Relaxed surfaces of Zr4BaS8 (R-3m)

Miller indices refer to the conventional cell with roughly a = 7.3 Å, c = 22.3 Å. A slab's termination, or an adsorbate's site, needn't be the most stable one. Unless it was free, the lattice is the bulk crystal's, which may come from another functional.

A (0001) slab (4 Ba, 32 S and 16 Zr atoms), relaxed in r2SCAN+rVV10:
52
Lattice="7.2848 0 0 0 12.6176 0 0 0 30.8645" pbc="T T F"
Ba 0 0.042 8.27
S 1.817 7.357 10.149
S 5.468 7.357 10.149
S 0 10.484 10.131
S 1.868 1.086 10.16
S 5.417 1.086 10.16
S 0 4.177 10.178
S 3.642 4.182 10.17
S 3.642 10.54 10.16
Zr 1.841 5.256 11.617
Zr 5.444 5.256 11.617
Zr 0 8.398 11.626
Zr 3.642 8.395 11.598
Zr 0 2.109 11.7
Zr 3.642 2.112 11.71
Zr 1.833 11.571 11.68
Zr 5.452 11.571 11.68
S 0 6.327 13.131
S 3.642 6.317 13.118
S 1.812 9.436 13.14
S 5.472 9.436 13.14
S 0 12.61 13.144
S 3.642 0.004 13.196
S 1.835 3.175 13.191
S 5.45 3.175 13.191
Ba 0 4.261 15.439
Ba 3.642 10.46 15.425
S 0 2.099 17.668
S 3.642 2.111 17.721
S 1.83 5.285 17.725
S 5.455 5.285 17.725
S 0 8.404 17.746
S 3.642 8.394 17.733
S 1.808 11.546 17.674
S 5.477 11.546 17.674
Zr 1.81 3.149 19.184
Zr 5.475 3.149 19.184
Zr 3.642 6.323 19.238
Zr 1.802 9.465 19.247
Zr 5.483 9.465 19.247
Zr 0 12.609 19.155
Zr 3.642 12.612 19.164
Zr 0 6.326 19.267
S 1.775 1.017 20.705
S 5.51 1.017 20.705
S 0 4.18 20.704
S 3.642 4.236 20.733
S 1.826 7.364 20.716
S 5.459 7.364 20.716
S 0 10.539 20.695
S 3.642 10.544 20.686
Ba 3.642 2.061 22.594

A (0001) slab (2 Ba, 16 S and 8 Zr atoms), relaxed in r2SCAN+rVV10 with the first 9 atoms held:
26
Lattice="7.2848 0 0 -3.6424 6.3088 0 0 0 28.6065" pbc="T T F"
Zr 0 2.103 11.666
Zr 3.642 2.103 11.666
Zr -1.821 5.257 11.666
Zr 1.821 5.257 11.666
S 0 0 13.143
S 3.642 0.019 13.174
S 1.837 3.145 13.174
S 5.447 3.145 13.174
Ba 0 4.206 15.432
Ba 0 0 8.252
S 1.866 1.077 10.125
S 5.419 1.077 10.125
S 3.642 4.155 10.125
S 0 4.206 10.152
S 0 2.084 17.715
S 3.642 2.103 17.724
S -1.838 5.267 17.715
S 1.838 5.267 17.715
Zr 3.642 0.015 19.233
Zr 1.834 3.147 19.233
Zr 5.451 3.147 19.233
Zr 0 0 19.251
S 1.821 1.051 20.686
S 5.464 1.051 20.686
S 0 4.206 20.663
S 3.642 4.206 20.686

A (01-15) slab (3 Ba, 24 S and 12 Zr atoms), relaxed in r2SCAN+rVV10 with the first 16 atoms held:
39
Lattice="7.2848 0 0 3.6424 12.9342 0 0 0 26.2068" pbc="T T F"
S 7.285 4.538 10.959
S 5.48 11.434 11.574
S 9.09 11.434 11.574
Zr 3.642 0.225 12.193
Zr 7.285 0.225 12.193
S 1.837 1.951 12.812
S 5.447 1.951 12.812
S 3.642 8.847 13.427
S 7.285 8.88 13.442
Ba 7.285 4.128 14.03
Zr 5.464 10.595 14.03
Zr 9.106 10.595 14.03
S 3.642 12.31 14.618
S 7.285 12.343 14.633
S 1.837 6.305 15.248
S 5.447 6.305 15.248
S 1.815 3.818 7.966
S 5.47 3.818 7.966
Zr 7.285 5.453 8.746
Zr 3.642 5.386 8.804
S 5.44 7.164 8.82
S 9.13 7.164 8.82
S 3.642 1.054 9.712
S 7.285 1.061 9.731
Zr 1.842 2.693 10.343
Zr 5.443 2.693 10.343
Ba 3.642 9.209 10.401
S 3.642 4.507 11.061
Zr 3.642 8.132 15.882
Zr 7.285 8.129 15.882
S 5.44 9.819 16.568
S 9.129 9.819 16.568
S 7.285 3.746 17.202
Ba 7.285 11.944 17.439
Zr 1.842 5.447 17.526
Zr 5.443 5.447 17.526
S 3.642 3.726 17.767
S 7.285 7.039 18.329
S 3.642 7.117 18.289

A (01-18) slab (4 Ba, 32 S and 16 Zr atoms), relaxed in r2SCAN+rVV10 with the first 24 atoms held:
52
Lattice="7.2848 0 0 0 18.4327 0 0 0 27.0626" pbc="T T F"
Ba 0 0.017 11.429
Zr 0 9.234 11.429
Zr 3.642 9.234 11.429
S 0 4.792 11.8
S 3.642 4.762 11.778
S 1.805 10.801 12.379
S 5.48 10.801 12.379
Zr 1.821 6.355 12.718
Zr 5.464 6.355 12.718
S 1.837 1.908 13.056
S 5.447 1.908 13.056
S 3.642 7.918 13.636
S 0 7.948 13.657
Zr 0 3.476 14.007
Zr 3.642 3.476 14.007
Ba 3.642 12.692 14.007
S 0 17.436 14.356
S 3.642 17.466 14.378
S 1.837 5.043 14.957
S 5.447 5.043 14.957
Zr 1.821 0.597 15.296
Zr 5.464 0.597 15.296
S 1.805 14.583 15.634
S 5.48 14.583 15.634
S 1.835 13.632 8.047
S 5.45 13.632 8.047
S 0 10.571 9.198
S 3.642 10.583 9.215
Zr 0 14.993 9.177
Zr 3.642 15.061 9.17
S 1.801 16.727 9.557
S 5.484 16.727 9.557
Zr 1.806 12.065 10.131
Zr 5.479 12.065 10.131
S 1.821 7.687 10.526
S 5.464 7.687 10.526
S 0 13.677 11.215
S 3.642 13.728 11.179
S 0 2.188 16.247
S 3.642 2.254 16.249
Ba 0 6.931 16.28
Zr 0 16.223 16.602
Zr 3.642 16.237 16.611
S 3.642 11.685 17.062
S 0 11.554 17.622
S 1.767 17.735 17.617
S 5.517 17.735 17.617
Zr 1.8 13.297 17.702
Zr 5.484 13.297 17.702
Ba 3.642 1.047 18.836
S 3.642 14.693 18.812
S 0 14.769 18.79
